Relaxed structures from a DFT study of gaseous SiClBr; name: bromochlorosilylene

They can include metastable forms and fragments. An ion may have rearranged or come apart. Learned potentials proposed many of the starting structures.

The neutral form of SiClBr (1 Br, 1 Cl and 1 Si atoms, singlet), relaxed in ωB97X-D3(BJ):
3
pbc="F F F"
Si -0.831 0.351 0.144
Cl 0.357 0.626 -1.527
Br 0.474 -0.977 1.383

The cation of SiClBr (1 Br, 1 Cl and 1 Si atoms, charge +1, doublet), relaxed in ωB97X-D3(BJ):
3
pbc="F F F"
Si -0.629 0.189 0.039
Cl 0.3 0.731 -1.602
Br 0.329 -0.92 1.564

The anion of SiClBr (1 Br, 1 Cl and 1 Si atoms, charge -1, doublet), relaxed in ωB97X-D3(BJ):
3
pbc="F F F"
Si -0.926 0.365 0.151
Cl 0.387 0.648 -1.591
Br 0.539 -1.014 1.44
